Relaxed point defects in Ca2BeN2 (C2/m)

Each is one defect in a periodic cell, named by the atoms that it adds and removes. Nearby atoms may have rearranged, and its site needn't be the most stable one. Unless it was free, the lattice is the bulk crystal's, which may come from another functional.

N in place of one Ca atom (Be16Ca31N33, charge -1), loosely relaxed in r2SCAN:
80
Lattice="-10.6784 0 1.0554 -1.7303 0 -11.2319 4.474 -9.4971 -6.1436" pbc="T T T"
Ca -4.445 -9.483 -15.79
Be -7.056 -9.472 -15.441
N -1.046 -7.201 -14.811
Ca -3.233 -7.148 -13.907
N -4.813 -8.825 -13.634
Ca -6.314 -7.087 -13.406
N -3.236 -4.84 -13.406
Ca -8.487 -4.786 -13.209
N -8.6 -7.191 -12.695
Ca 0.095 -7.194 -12.545
Be -2.336 -4.814 -12.05
N -0.57 -4.814 -12.062
Ca -5.103 -4.591 -11.956
Be -7.676 -2.375 -11.615
N -5.912 -2.304 -11.646
Ca -10.448 -2.423 -11.468
Be -7.842 -6.961 -11.263
N -6.212 -6.474 -11.153
N 2.268 -7.175 -10.742
Be -1.08 -4.666 -10.474
N -2.853 -4.639 -10.472
N -2.966 -9.47 -10.408
N -2.546 -0.026 -10.222
Ca -3.867 -7.16 -10
N -8.152 -2.399 -10.029
Be -6.388 -2.364 -10.046
Ca -3.49 -2.286 -9.829
Be -6.628 -6.997 -9.686
Ca -8.974 -4.773 -9.421
N -0.183 -4.678 -9.119
Ca -0.287 -7.108 -8.931
N -5.509 -2.367 -8.663
N -5.64 -7.167 -8.407
Ca -0.095 -2.404 -8.371
Ca -5.608 -4.77 -8.258
Ca -2.352 -9.49 -8.191
Ca -2.269 -4.731 -8.152
Ca -5.692 -0.027 -8.245
N -2.388 -7.095 -7.889
N -10.553 -0.056 -7.88
Ca -2.05 -0.015 -7.924
Ca -7.635 -2.412 -7.746
N -2.356 -2.349 -7.641
Ca -7.715 -7.14 -7.37
N -7.705 -4.704 -7.256
N -8.029 -0.101 -7.327
Ca 1.111 -4.901 -6.87
N 0.333 -7.2 -6.584
Be -1.439 -7.115 -6.564
Ca -4.228 -7.083 -6.4
Ca -4.341 -2.354 -6.405
Be -1.576 -2.537 -6.218
N 0.095 -2.908 -6.125
N -5.345 -0.058 -5.997
Be -6.802 -4.722 -5.9
N -5.042 -4.717 -5.907
Be -7.144 -0.041 -5.866
N -4.904 -9.476 -5.809
Be -0.174 -7.157 -4.978
N -1.914 -7.082 -4.993
Ca 2.708 -7.238 -4.724
Be -0.374 -2.503 -4.627
N -2.151 -2.37 -4.645
Be -5.699 -0.014 -4.385
N -7.328 -4.878 -4.316
Be -5.559 -4.845 -4.314
Ca -2.783 -4.762 -4.324
Ca -2.745 -0.024 -4.215
Ca -8.321 -2.347 -3.849
N 0.58 -2.371 -3.321
Ca 0.597 -4.784 -3.162
N -4.723 -0.014 -3.056
N -4.667 -4.812 -2.958
Ca -4.793 -2.401 -2.752
Ca -1.504 -2.406 -2.32
Ca -10.098 -0.011 -1.97
N -1.48 -0.032 -1.936
N -6.883 -2.402 -1.715
Ca -3.532 -0.015 -0.867
Be -0.503 -0.021 -0.623

N in place of one Ca atom (Be16Ca31N33, charge -3), loosely relaxed in r2SCAN:
80
Lattice="-10.6784 0 1.0554 -1.7303 0 -11.2319 4.474 -9.4971 -6.1436" pbc="T T T"
N -0.849 -8.099 -14.982
N -0.883 -6.608 -14.844
Ca -2.845 -7.367 -13.862
Ca -6.41 -7.21 -13.736
N -3.263 -4.804 -13.355
Ca -8.581 -4.847 -13.262
N -8.553 -7.206 -12.861
Ca 0.086 -7.365 -12.806
Ca -5.151 -4.828 -12.009
Be -2.378 -4.79 -11.988
N -0.614 -4.669 -11.963
Be -7.734 -7.176 -11.467
Be -7.684 -2.441 -11.51
N -5.912 -2.444 -11.54
N -5.959 -7.145 -11.431
Ca -10.455 -2.34 -11.423
N -2.802 -0.14 -10.581
N -2.903 -4.789 -10.404
Be -1.135 -4.716 -10.397
Ca -3.687 -2.427 -9.965
Ca -3.677 -7.165 -9.924
N -8.251 -7.135 -9.876
Be -6.484 -7.137 -9.874
N -8.193 -2.367 -9.935
Be -6.4 -2.438 -9.945
Ca -9.051 -4.748 -9.405
Be -11.755 -0.053 -9.448
Ca -8.905 -0.016 -9.304
N -0.241 -4.714 -9.042
Ca -0.306 -7.135 -8.783
N -5.503 -2.585 -8.623
Ca -0.287 -2.336 -8.64
N -5.576 -7.145 -8.53
N 2.947 -9.492 -8.334
Ca -2.638 -0.018 -8.299
Ca -5.612 -9.477 -8.245
Ca -5.616 -4.823 -8.19
Ca -2.362 -4.727 -8.089
N -10.929 -0.024 -8.061
N -2.398 -7.099 -7.785
N -2.414 -2.34 -7.729
Ca -7.72 -7.14 -7.585
Ca -7.527 -2.303 -7.643
N -7.74 -4.737 -7.24
N -7.867 -0.056 -7.072
Ca 1.056 -4.761 -6.885
Ca 1.072 -9.487 -6.786
N 0.322 -7.107 -6.553
Ca -4.393 -2.284 -6.51
Ca -4.238 -7.156 -6.359
Be -1.447 -7.114 -6.446
Be -1.556 -2.363 -6.352
N 0.222 -2.402 -6.343
N -4.987 -9.496 -5.958
N -5.031 -4.786 -5.9
Be -6.817 -4.724 -5.897
Be -6.828 -0.051 -5.823
Ca -9.695 -0.023 -5.785
N -5.089 -0.052 -5.673
Be -0.073 -7.264 -4.93
N -1.931 -7.21 -4.87
Ca 2.624 -7.141 -4.933
N -2.05 -2.4 -4.755
Be -0.286 -2.364 -4.776
Be -5.549 -4.78 -4.316
Ca -2.744 -4.826 -4.261
N -7.299 -4.692 -4.327
Ca -2.906 -0.018 -4.294
N -7.405 -0.029 -4.156
Be -5.648 -0.043 -4.144
Ca -8.154 -2.362 -3.773
N 0.623 -2.3 -3.435
Ca 0.588 -4.586 -3.026
N -4.681 -4.831 -2.939
N -4.731 -0.045 -2.791
Ca -4.77 -2.424 -2.592
Ca -1.514 -2.352 -2.465
Ca -6.826 -0.021 -1.844
N -6.879 -2.466 -1.62
Be -0.58 -0.036 -0.877

N in place of one Ca atom (Be16Ca31N33, charge +2, atomic moments summing to 0.8 μB), loosely relaxed in r2SCAN:
80
Lattice="-10.6784 0 1.0554 -1.7303 0 -11.2319 4.474 -9.4971 -6.1436" pbc="T T T"
Ca -4.556 -9.472 -15.788
N -1.012 -6.953 -14.766
Ca 1.982 -9.471 -14.237
Ca -3.021 -7.229 -13.83
Ca -6.431 -7.137 -13.791
N -3.258 -4.8 -13.399
Ca -8.537 -4.796 -13.266
N -8.538 -7.144 -12.854
Ca 0.168 -7.153 -12.671
Be -2.004 -9.484 -12.026
Ca -5.119 -4.803 -11.995
Be -2.369 -4.745 -12.033
N -0.611 -4.733 -12.011
N -0.347 -9.381 -11.82
Be -7.679 -7.153 -11.476
N -5.882 -7.184 -11.457
Ca -10.521 -2.378 -11.501
Be -7.789 -2.439 -11.506
N -5.986 -2.425 -11.332
Ca 1.713 -9.446 -10.402
N -2.913 -4.664 -10.433
Be -1.137 -4.714 -10.432
N -2.733 -0.11 -10.398
N -8.179 -7.117 -9.883
Be -6.433 -7.088 -9.877
Ca -3.67 -7.072 -9.941
N -8.372 -2.387 -9.937
Ca -3.749 -2.313 -9.939
Be -6.727 -2.248 -9.91
Ca -9.089 -4.817 -9.506
Be -11.684 0.001 -9.354
N -0.227 -4.713 -9.072
Ca -0.288 -7.127 -8.762
Ca -0.524 -2.346 -8.826
N -5.535 -7.02 -8.517
N -5.864 -2.049 -8.46
N 2.975 -9.479 -8.229
Ca -5.626 -9.429 -8.172
Ca -5.65 -4.661 -8.206
Ca -2.365 -4.763 -8.103
N -10.705 -0.014 -7.998
N -2.382 -7.146 -7.792
N -2.55 -2.372 -7.758
Ca -7.665 -7.062 -7.558
Ca -8.228 -2.483 -7.602
N -6.081 -1.121 -7.592
N -7.101 -0.316 -7.458
N -7.727 -4.662 -7.273
Ca 1.05 -9.454 -6.857
Ca 1.015 -4.772 -6.914
N 0.315 -7.13 -6.476
N 0.234 -2.341 -6.518
Be -1.462 -7.154 -6.438
Ca -4.273 -7.05 -6.414
Be -1.554 -2.364 -6.44
Ca -4.239 -2.305 -6.176
N -4.97 -9.465 -5.872
Be -6.836 -4.67 -5.901
N -5.061 -4.659 -5.928
Ca -9.702 -0.014 -5.786
Be -0.163 -7.1 -4.88
Ca 2.566 -7.138 -4.867
Be -0.241 -2.325 -4.892
N -1.956 -7.168 -4.845
N -2.011 -2.346 -4.849
N -7.288 -0.001 -4.454
Ca -2.75 -4.784 -4.29
N -7.342 -4.741 -4.331
Be -5.562 -4.724 -4.329
Be -5.536 -0.035 -4.184
Ca -8.095 -2.399 -3.803
N 0.662 -2.293 -3.535
Ca 0.598 -4.693 -3.122
N -4.675 -4.752 -2.958
N -4.7 -0.055 -2.828
Ca -4.714 -2.412 -2.48
Ca -1.44 -2.366 -2.547
Ca -6.866 -0.009 -2.002
N -6.873 -2.406 -1.644
Be -0.564 -0.023 -0.749

N in place of one Ca atom (Be16Ca31N33, charge -2, atomic moments summing to 0.7 μB), loosely relaxed in r2SCAN:
80
Lattice="-10.6784 0 1.0554 -1.7303 0 -11.2319 4.474 -9.4971 -6.1436" pbc="T T T"
N -0.856 -8.191 -14.997
N -0.973 -6.819 -14.753
Ca -3.052 -7.257 -13.792
Ca -6.445 -7.193 -13.769
N -3.25 -4.835 -13.389
Ca -8.552 -4.807 -13.204
N -8.577 -7.177 -12.878
Ca 0.147 -7.337 -12.673
Ca -5.139 -4.797 -12.003
Be -2.359 -4.803 -12.022
N -0.591 -4.737 -12.012
Be -7.726 -7.167 -11.494
N -5.953 -7.132 -11.47
Be -7.677 -2.414 -11.499
N -5.9 -2.423 -11.531
Ca -10.46 -2.361 -11.445
N -2.808 -0.028 -10.563
N -2.885 -4.77 -10.446
Be -1.115 -4.73 -10.435
Ca -3.692 -2.403 -9.97
Ca -3.672 -7.159 -9.918
N -8.249 -7.146 -9.908
Be -6.476 -7.145 -9.903
Be -6.392 -2.45 -9.937
N -8.18 -2.379 -9.921
Ca -9.023 -4.746 -9.395
Be -11.748 -0.024 -9.445
Ca -8.894 -0.029 -9.324
N -0.233 -4.708 -9.071
Ca -0.303 -7.116 -8.751
Ca -0.271 -2.333 -8.66
N -5.492 -2.607 -8.615
N -5.581 -7.167 -8.549
Ca -2.594 -0.006 -8.272
Ca -5.615 -4.835 -8.159
Ca -2.362 -4.706 -8.134
N -10.91 -0.018 -8.06
N -2.407 -7.071 -7.773
N -2.4 -2.329 -7.743
Ca -7.721 -7.155 -7.609
Ca -7.506 -2.293 -7.635
N -7.743 -4.748 -7.222
N -7.816 -0.004 -7.103
Ca 1.042 -4.745 -6.917
Ca 1.064 -9.486 -6.81
N 0.298 -7.081 -6.489
Ca -4.381 -2.273 -6.515
Ca -4.257 -7.171 -6.365
Be -1.477 -7.086 -6.429
Be -1.539 -2.357 -6.366
N 0.242 -2.389 -6.356
Be -6.841 -4.752 -5.866
N -5.064 -4.805 -5.859
Ca -9.664 -0.014 -5.802
Be -6.789 -0.02 -5.841
N -5.056 -0.043 -5.669
Be -0.164 -7.304 -4.9
Ca 2.654 -7.139 -4.936
N -1.963 -7.215 -4.847
N -2.035 -2.407 -4.77
Be -0.271 -2.389 -4.787
N -7.344 -4.751 -4.281
Be -5.574 -4.784 -4.281
Ca -2.794 -4.785 -4.305
Ca -2.896 -0.033 -4.288
N -7.391 -0.016 -4.18
Be -5.635 -0.025 -4.145
Ca -8.143 -2.364 -3.766
N 0.635 -2.364 -3.437
Ca 0.603 -4.666 -3.077
N -4.686 -4.8 -2.92
N -4.728 -0.013 -2.784
Ca -4.76 -2.395 -2.583
Ca -1.497 -2.386 -2.476
N -1.527 -0.019 -2.19
Ca -10.087 -0.016 -2.106
Ca -6.838 -0.008 -1.855
N -6.866 -2.432 -1.615
Be -0.584 -0.022 -0.871
N -9.472 -0.016 0.184

N in place of one Be atom (Be15Ca32N33, charge +3), loosely relaxed in r2SCAN:
80
Lattice="-10.6784 0 1.0554 -1.7303 0 -11.2319 4.474 -9.4971 -6.1436" pbc="T T T"
N -1.048 -7.126 -14.715
Ca -6.409 -7.104 -13.792
Ca -3.155 -7.099 -13.72
N -3.254 -4.739 -13.381
Ca -8.512 -4.775 -13.192
N -8.546 -7.169 -12.887
Ca 0.207 -7.108 -12.549
N -0.579 -4.751 -12.026
Ca -5.14 -4.745 -11.994
Be -2.356 -4.742 -12.021
N -5.914 -7.192 -11.49
Be -7.678 -7.148 -11.501
Ca -10.458 -2.474 -11.467
Be -7.696 -2.358 -11.505
N -5.928 -2.352 -11.52
N -2.874 -4.739 -10.431
Be -1.099 -4.726 -10.437
N -2.53 -0.001 -10.373
Be -6.454 -7.177 -9.898
N -8.221 -7.148 -9.927
Ca -3.657 -7.081 -9.908
Be -6.43 -2.366 -9.928
Ca -3.645 -2.446 -9.917
N -8.213 -2.348 -9.913
Ca -8.989 -4.743 -9.404
N -11.819 -0.006 -9.427
Ca -8.804 0 -9.436
N -0.201 -4.715 -9.075
Ca -0.307 -7.09 -8.766
Ca -0.205 -2.4 -8.703
N -5.523 -2.372 -8.571
N -5.568 -7.182 -8.52
N -11.024 -0.003 -8.396
Ca -5.623 -4.763 -8.205
Ca -5.643 0 -8.195
Ca -2.307 -4.724 -8.108
Ca -2.307 -0.002 -7.953
N -2.406 -7.125 -7.766
N -2.341 -2.33 -7.799
Ca -7.728 -7.107 -7.608
Ca -7.63 -2.403 -7.576
N -7.805 -0.001 -7.257
N -7.727 -4.76 -7.236
Ca 1.065 -4.754 -6.907
Be -1.491 -7.141 -6.416
N 0.277 -7.147 -6.431
Ca -4.253 -7.028 -6.376
Ca -4.266 -2.393 -6.406
Be -1.475 -2.352 -6.412
N 0.29 -2.308 -6.401
Be -6.831 -4.757 -5.875
N -5.054 -4.75 -5.88
Be -6.839 -0.001 -5.919
N -5.08 -0.002 -5.926
Ca -9.463 -0.001 -5.593
N -2.008 -7.15 -4.823
Be -0.224 -7.133 -4.84
Ca 2.56 -7.055 -4.83
N -2.018 -2.351 -4.839
Be -0.251 -2.322 -4.81
Ca -2.832 -0.001 -4.351
N -7.349 -4.76 -4.285
Be -5.575 -4.775 -4.291
Ca -2.784 -4.755 -4.317
N -7.361 0 -4.342
Be -5.593 -0.001 -4.344
Ca -8.132 -2.415 -3.763
N 0.636 -2.316 -3.432
Ca 0.58 -4.732 -3.117
N -4.711 -0.001 -2.981
N -4.676 -4.786 -2.928
Ca -4.783 -2.406 -2.623
Ca -1.524 -2.392 -2.52
Ca -6.816 -0.002 -2.062
N -1.593 -0.001 -2.068
Ca -10.14 -0.001 -1.99
N -6.881 -2.374 -1.623
Ca -3.632 -0.002 -0.89
Be -0.747 -0.001 -0.797
N -9.672 0 0.502

N in place of one Be atom (Be15Ca32N33, charge -1), loosely relaxed in r2SCAN:
80
Lattice="-10.6784 0 1.0554 -1.7303 0 -11.2319 4.474 -9.4971 -6.1436" pbc="T T T"
Ca -4.398 -9.485 -15.594
N -6.688 -8.777 -15.479
N -1.061 -7.037 -14.716
Ca 2.279 -9.479 -14.614
Ca -6.431 -7.117 -13.884
Ca -3.133 -7.119 -13.751
N -3.252 -4.715 -13.381
Ca -8.532 -4.769 -13.227
N -8.54 -7.149 -12.888
Ca 0.236 -7.155 -12.599
Ca -5.041 -9.488 -12.04
Ca -5.151 -4.792 -12.017
Be -2.368 -4.762 -12.018
N -0.582 -4.758 -12.022
Be -7.663 -7.172 -11.52
N -5.898 -7.174 -11.476
N -5.983 -2.483 -11.517
Be -7.72 -2.419 -11.513
Ca -10.447 -2.418 -11.387
N -2.879 -4.832 -10.439
Be -1.11 -4.788 -10.443
N -3.581 -0.042 -10.296
Ca -3.743 -2.416 -9.974
N -8.219 -7.166 -9.926
Be -6.461 -7.221 -9.887
Ca -3.715 -7.176 -9.903
N -8.248 -2.457 -9.927
Be -6.48 -2.489 -9.927
Ca -8.988 -4.806 -9.396
N -0.218 -4.768 -9.084
Ca -0.234 -2.401 -8.772
Ca -0.316 -7.129 -8.734
N -5.578 -2.493 -8.569
N -5.594 -7.235 -8.505
Ca -5.439 -0.017 -8.366
Ca -5.618 -4.849 -8.169
N -10.706 -0.083 -8.161
Ca -2.336 -4.753 -8.13
Ca -5.63 -9.492 -7.815
N -2.348 -2.347 -7.818
N -2.428 -7.155 -7.744
Ca -7.723 -7.184 -7.575
Ca -7.642 -2.387 -7.613
N -7.625 -0.001 -7.346
N -7.734 -4.797 -7.236
Ca 1.056 -4.737 -6.921
Ca -4.256 -2.356 -6.461
Be -1.497 -7.088 -6.411
N 0.255 -7.049 -6.438
Be -1.468 -2.328 -6.444
N 0.304 -2.329 -6.412
Ca -4.248 -7.148 -6.166
Be -6.739 -0.005 -5.996
Be -6.842 -4.745 -5.876
N -5.056 -4.748 -5.879
N -4.994 -0.01 -5.943
Ca 2.513 -7.123 -4.885
N -1.985 -7.02 -4.821
Be -0.234 -7.029 -4.841
N -2.004 -2.348 -4.85
Be -0.249 -2.291 -4.815
N -7.311 -0.006 -4.408
Be -5.56 -0.008 -4.372
Ca -2.806 -0.01 -4.392
N -7.352 -4.691 -4.299
Be -5.576 -4.728 -4.305
Ca -2.777 -4.705 -4.306
Ca -8.178 -2.342 -3.778
N 0.623 -2.281 -3.428
Ca 0.592 -4.684 -3.099
N -4.695 -0.008 -2.994
N -4.685 -4.746 -2.945
Ca -4.774 -2.385 -2.592
Ca -1.512 -2.339 -2.494
Ca -6.826 -0.005 -2.082
N -1.557 -0.017 -1.951
N -6.897 -2.367 -1.635
Ca -3.545 -0.011 -0.742
Be -0.87 -0.046 -0.413
N -9.707 -0.007 0.673

N in place of one Be atom (Be15Ca32N33, charge -3), loosely relaxed in r2SCAN:
80
Lattice="-10.6784 0 1.0554 -1.7303 0 -11.2319 4.474 -9.4971 -6.1436" pbc="T T T"
N -1.137 -7.17 -14.635
Ca -6.537 -7.204 -13.898
Ca -3.288 -7.205 -13.713
N -3.258 -4.775 -13.34
Ca -8.505 -4.782 -13.181
N -8.622 -7.179 -12.882
Ca 0.238 -7.173 -12.491
Ca -5.176 -4.833 -12.023
Be -2.358 -4.809 -11.987
N -0.583 -4.818 -11.998
Be -7.701 -7.181 -11.532
N -5.941 -7.117 -11.528
Ca -10.507 -2.352 -11.521
Be -7.716 -2.468 -11.449
N -5.965 -2.543 -11.418
N -2.849 -0.769 -10.89
N -2.845 -4.842 -10.401
Be -1.087 -4.803 -10.417
Ca -3.751 -2.575 -9.967
N -8.217 -7.075 -9.935
Ca -3.598 -7.119 -9.885
Be -6.448 -7.032 -9.942
N -8.265 -2.388 -9.878
Be -6.495 -2.379 -9.852
Ca -9.191 -0.001 -9.522
Ca -8.987 -4.764 -9.377
N -0.193 -4.746 -9.062
Ca -0.337 -2.318 -8.809
Ca -2.233 -0.016 -8.725
Ca -0.237 -7.142 -8.628
N -5.526 -7.004 -8.604
N 3.14 -9.495 -8.549
N -5.61 -2.328 -8.494
Ca -5.633 -4.689 -8.142
Ca -2.29 -4.735 -8.086
Ca -5.584 -0.001 -8.02
N -2.42 -2.343 -7.789
N -10.657 -0.014 -7.846
N -2.358 -7.071 -7.741
Ca -7.759 -2.298 -7.573
Ca -7.565 -7.178 -7.538
N -7.73 -4.724 -7.202
N -7.633 -0.002 -7.054
Ca 1.033 -4.682 -6.933
Ca -4.3 -7.157 -6.435
Be -1.509 -7.047 -6.361
N 0.261 -2.399 -6.434
Be -1.498 -2.334 -6.439
N 0.242 -6.978 -6.33
Ca -4.239 -2.329 -6.349
N -5.056 -4.687 -5.856
N 3.335 -8.771 -5.783
Be -6.831 -4.696 -5.848
Ca -9.637 -0.005 -5.845
Be -6.789 -0.004 -5.693
N -5.035 -0.002 -5.688
Ca 2.452 -6.944 -4.879
N -2.059 -7.111 -4.79
Be -0.289 -7.125 -4.763
Be -0.249 -2.471 -4.846
N -2.016 -2.425 -4.84
N -7.323 -4.675 -4.262
Be -5.562 -4.713 -4.276
Ca -2.782 -4.739 -4.282
Ca -2.755 -0.005 -4.299
N -7.329 -0.01 -4.104
Be -5.553 -0.009 -4.103
Ca -8.078 -2.394 -3.738
N 0.676 -2.494 -3.511
Ca 0.573 -4.809 -3.051
N -4.672 -4.773 -2.92
N -4.627 -0.012 -2.774
Ca -4.712 -2.375 -2.483
Ca -1.357 -2.32 -2.431
Ca -9.987 0 -2.357
Ca -6.852 -0.008 -1.755
N -6.835 -2.445 -1.597
Be -0.21 -0.002 -0.944
Ca -3.125 -0.014 -0.761
N -9.108 -0.003 -0.235

N in place of one Be atom (Be15Ca32N33, charge +2, atomic moments summing to 0.6 μB), loosely relaxed in r2SCAN:
80
Lattice="-10.6784 0 1.0554 -1.7303 0 -11.2319 4.474 -9.4971 -6.1436" pbc="T T T"
N 1.891 -9.422 -16.517
N -7.339 -9.242 -15.539
N -1.058 -7.13 -14.715
Ca -6.447 -7.137 -13.836
Ca -3.173 -7.115 -13.732
N -3.248 -4.755 -13.38
Ca -8.519 -4.768 -13.194
N -8.561 -7.16 -12.877
Ca 0.209 -7.121 -12.549
Ca -5.143 -4.762 -12.01
Be -2.357 -4.756 -12.018
N -0.579 -4.761 -12.023
N -5.92 -7.188 -11.503
Be -7.684 -7.148 -11.503
Ca -10.461 -2.465 -11.452
Be -7.695 -2.365 -11.505
N -5.925 -2.36 -11.527
N -2.873 -4.753 -10.428
Be -1.1 -4.74 -10.436
N -8.219 -7.15 -9.922
Be -6.452 -7.18 -9.906
Ca -3.664 -7.102 -9.907
N -8.207 -2.37 -9.915
Be -6.424 -2.374 -9.935
Ca -3.63 -2.432 -9.925
Ca -8.99 -4.76 -9.401
Ca -8.87 -0.013 -9.433
N -0.205 -4.731 -9.074
Ca -0.301 -7.101 -8.76
Ca -0.222 -2.392 -8.719
N -5.521 -2.373 -8.579
N -5.567 -7.176 -8.533
N -10.997 -0.032 -8.345
Ca -5.613 -4.767 -8.209
Ca -5.643 -0.002 -8.204
Ca -5.628 -9.493 -8.069
Ca -2.313 -4.74 -8.105
Ca -2.29 -0.013 -8.012
N -2.406 -7.137 -7.767
N -2.351 -2.352 -7.788
Ca -7.705 -7.121 -7.598
Ca -7.632 -2.403 -7.59
N -7.797 -0.014 -7.26
N -7.723 -4.762 -7.24
Ca 1.067 -4.752 -6.913
Be -1.495 -7.145 -6.416
N 0.274 -7.146 -6.431
Ca -4.262 -7.048 -6.362
Ca -4.264 -2.388 -6.407
Be -1.476 -2.364 -6.407
N 0.287 -2.317 -6.401
Be -6.83 -4.752 -5.879
N -5.056 -4.741 -5.884
Be -6.843 -0.01 -5.918
N -5.086 -0.009 -5.928
N -5.195 -9.413 -5.657
Ca -9.494 0.001 -5.637
N -2.013 -7.145 -4.827
Be -0.229 -7.133 -4.84
Ca 2.568 -7.074 -4.833
N -2.015 -2.365 -4.83
Be -0.248 -2.324 -4.806
N -7.349 -4.75 -4.291
Be -5.576 -4.765 -4.297
Ca -2.787 -4.752 -4.308
N -7.363 -0.004 -4.339
Be -5.588 -0.004 -4.345
Ca -2.803 -0.009 -4.331
Ca -8.143 -2.405 -3.76
N 0.638 -2.321 -3.431
Ca 0.59 -4.737 -3.115
N -4.708 -0.003 -2.98
N -4.682 -4.785 -2.934
Ca -4.774 -2.406 -2.623
Ca -1.505 -2.394 -2.499
Ca -6.81 -0.002 -2.054
N -1.582 -0.016 -2.078
N -6.878 -2.366 -1.623
Ca -3.588 -0.003 -0.878
Be -0.723 -0.011 -0.774

N in place of one Be atom (Be15Ca32N33, charge -2, atomic moments summing to 0.6 μB), loosely relaxed in r2SCAN:
80
Lattice="-10.6784 0 1.0554 -1.7303 0 -11.2319 4.474 -9.4971 -6.1436" pbc="T T T"
N -1.122 -7.163 -14.644
Ca -6.521 -7.189 -13.875
Ca -3.275 -7.195 -13.721
N -3.255 -4.774 -13.344
Ca -8.496 -4.769 -13.171
N -8.619 -7.162 -12.875
Ca 0.23 -7.165 -12.495
Ca -5.166 -4.81 -12.024
Be -2.357 -4.796 -11.988
N -0.583 -4.8 -11.995
Be -7.7 -7.164 -11.523
N -5.938 -7.101 -11.524
Ca -10.5 -2.358 -11.535
Be -7.699 -2.425 -11.463
N -5.927 -2.449 -11.44
N -2.78 -0.706 -10.791
N -2.849 -4.82 -10.399
Be -1.088 -4.79 -10.414
N -8.216 -7.084 -9.928
Ca -3.608 -7.111 -9.901
Be -6.441 -7.036 -9.943
Ca -3.743 -2.583 -9.925
N -8.241 -2.378 -9.892
Be -6.476 -2.356 -9.866
Ca -9.204 -0.002 -9.495
Ca -8.993 -4.751 -9.388
N -0.191 -4.748 -9.06
Ca -0.322 -2.323 -8.788
Ca -0.248 -7.137 -8.663
N -5.528 -7.023 -8.601
N -5.596 -2.341 -8.5
Ca -2.249 -0.011 -8.55
Ca -5.632 -4.705 -8.142
Ca -2.287 -4.745 -8.079
Ca -5.601 -0.004 -8.041
N -2.418 -2.355 -7.783
N -10.697 -0.008 -7.827
N -2.354 -7.081 -7.749
Ca -7.582 -7.161 -7.569
Ca -7.749 -2.313 -7.58
N -7.728 -4.731 -7.202
N -7.644 -0.005 -7.076
Ca 1.039 -4.701 -6.933
Ca -4.295 -7.151 -6.447
Be -1.494 -7.085 -6.375
N 0.277 -7.064 -6.352
N 0.264 -2.411 -6.435
Be -1.498 -2.349 -6.433
Ca -4.247 -2.342 -6.35
N -5.055 -4.708 -5.852
Be -6.83 -4.712 -5.846
Ca -9.625 -0.007 -5.845
N 3.393 -8.832 -5.689
Be -6.797 -0.005 -5.715
N -5.035 -0.004 -5.711
Be -0.237 -2.471 -4.854
Be -0.271 -7.15 -4.777
N -2.036 -7.126 -4.803
Ca 2.462 -6.933 -4.839
N -2.013 -2.422 -4.837
Ca -2.789 -4.757 -4.297
N -7.324 -4.694 -4.258
Be -5.561 -4.722 -4.272
Ca -2.768 -0.007 -4.31
N -7.33 -0.008 -4.127
Be -5.56 -0.007 -4.129
Ca -8.083 -2.4 -3.757
N 0.676 -2.482 -3.512
Ca 0.574 -4.8 -3.054
N -4.667 -4.763 -2.917
N -4.631 -0.007 -2.797
Ca -4.72 -2.373 -2.518
Ca -1.38 -2.345 -2.478
Ca -10.026 -0.003 -2.354
N -1.377 -0.004 -2.34
Ca -6.845 -0.007 -1.786
N -6.828 -2.43 -1.605
Be -0.243 -0.007 -0.988
Ca -3.23 -0.007 -0.811
N -9.183 -0.004 -0.204

Ca in place of one N atom (Be16Ca33N31, charge +1, atomic moments summing to 0.6 μB), loosely relaxed in r2SCAN:
80
Lattice="-10.6784 0 1.0554 -1.7303 0 -11.2319 4.474 -9.4971 -6.1436" pbc="T T T"
N 1.57 -9.496 -16.736
N -1.06 -7.43 -14.611
Ca 2.033 -9.496 -14.301
N -6.553 -9.496 -14.162
Ca -6.478 -7.096 -13.822
Ca -3.144 -7.202 -13.573
N -3.18 -4.809 -13.381
Ca -8.478 -4.733 -13.221
N -8.566 -7.076 -12.854
Ca 0.374 -6.924 -12.345
Ca -5.078 -4.744 -11.993
Be -2.303 -4.739 -12.007
N -0.526 -4.681 -12.015
Be -7.644 -7.089 -11.507
N -5.89 -7.087 -11.52
Ca -10.502 -2.396 -11.518
Be -7.648 -2.323 -11.417
N -5.876 -2.279 -11.375
N -2.827 -4.667 -10.432
Be -1.047 -4.734 -10.43
Ca -3.572 -7.098 -9.925
N -8.158 -6.988 -9.922
Be -6.384 -7.028 -9.931
Ca -3.645 -2.313 -9.896
Be -6.401 -2.424 -9.808
N -8.126 -2.165 -9.81
Ca -6.512 -0.005 -9.626
Be -11.894 0.001 -9.412
Ca -9.308 -0.003 -9.428
Ca -8.912 -4.65 -9.335
N -0.146 -4.776 -9.069
Ca -0.263 -7.14 -8.712
Ca -0.277 -2.4 -8.733
N -5.493 -7.042 -8.565
N -5.536 -2.076 -8.463
Ca -5.537 -4.685 -8.158
Ca -2.274 -4.758 -8.13
Ca -2.311 -9.495 -7.928
N -2.364 -2.413 -7.766
N -2.333 -7.098 -7.675
Ca -7.593 -7.082 -7.639
Ca -7.618 -2.301 -7.425
N -7.656 -4.694 -7.234
Ca -5.386 -0.002 -7.196
N -7.786 -0.002 -7.012
Ca 1.125 -4.754 -6.901
Ca -4.296 -7.105 -6.429
Be -1.441 -2.402 -6.419
N 0.314 -2.408 -6.432
Be -1.444 -7.174 -6.333
N 0.328 -7.218 -6.292
Ca -4.1 -2.572 -6.197
Be -6.778 -4.767 -5.861
N -4.997 -4.82 -5.872
Ca -9.88 0 -5.858
Be -7.298 -0.001 -5.498
Ca 2.561 -7.186 -4.809
N -1.953 -2.509 -4.833
Be -0.178 -2.472 -4.843
N -1.921 -7.343 -4.727
Be -0.195 -7.082 -4.724
N -7.302 -4.829 -4.287
Be -5.519 -4.761 -4.287
Ca -2.714 -0.001 -4.324
Ca -2.707 -4.849 -4.249
Be -5.743 -0.006 -4.152
N -7.612 0.001 -3.95
Ca -8.046 -2.401 -3.78
N 0.712 -2.463 -3.477
Ca 0.669 -4.821 -3.071
N -4.618 -4.719 -2.927
N -4.705 -0.002 -2.916
Ca -4.736 -2.356 -2.565
Ca -1.385 -2.42 -2.55
N -1.405 -0.003 -2.307
Ca -9.936 -0.003 -2.195
N -6.806 -2.394 -1.528
Ca -3.213 -0.001 -0.945
Be -0.539 -0.003 -0.926
N -9.488 -0.003 0.25
